Relaxed surfaces of ZnSiAs2 (I-42d)

Miller indices refer to the conventional cell with roughly a = 5.6 Å, c = 10.9 Å. A slab's termination, or an adsorbate's site, needn't be the most stable one. Unless it was free, the lattice is the bulk crystal's, which may come from another functional.

A (110) slab with CO added as an adsorbate (As8COSi4Zn4), relaxed in RPBE with the first 8 atoms held:
18
Lattice="6.8854 0 0 -2.1215 6.5504 0 0 0 20.1322" pbc="T T F"
As 2.522 5.807 5.357
As -0.066 2.37 5.692
Zn 2.172 3.503 6.194
Si 6.577 0.059 6.29
Zn 1.564 6.49 7.639
Si -0.973 3.193 7.751
As -0.86 5.621 7.768
As 3.621 2.435 7.889
As 0.181 2.423 9.744
As 2.583 5.617 9.822
Si 2.471 3.199 9.876
Zn -1.907 6.46 9.996
Zn 5.666 3.554 11.43
Si 3.267 0.067 11.485
As 3.414 2.455 11.948
As -0.948 5.856 12.244
C 2.028 6.141 13.117
O 2.418 5.847 14.157

A (110) slab with CO added as an adsorbate (As8COSi4Zn4), relaxed in RPBE with the first 8 atoms held:
18
Lattice="6.8854 0 0 -2.1215 6.5504 0 0 0 20.1322" pbc="T T F"
As 2.522 5.807 5.357
As -0.066 2.37 5.692
Zn 2.172 3.503 6.194
Si 6.577 0.059 6.29
Zn 1.564 6.49 7.639
Si -0.973 3.193 7.751
As -0.86 5.621 7.768
As 3.621 2.435 7.889
As 0.173 2.438 9.739
Si 2.468 3.193 9.874
As 2.582 5.619 9.874
Zn -1.879 6.49 9.978
Si 3.115 0.042 11.342
Zn 5.722 3.35 11.618
As 3.357 2.351 11.931
As -0.939 5.775 12.251
C -0.305 2.553 13.532
O -0.105 2.479 14.654
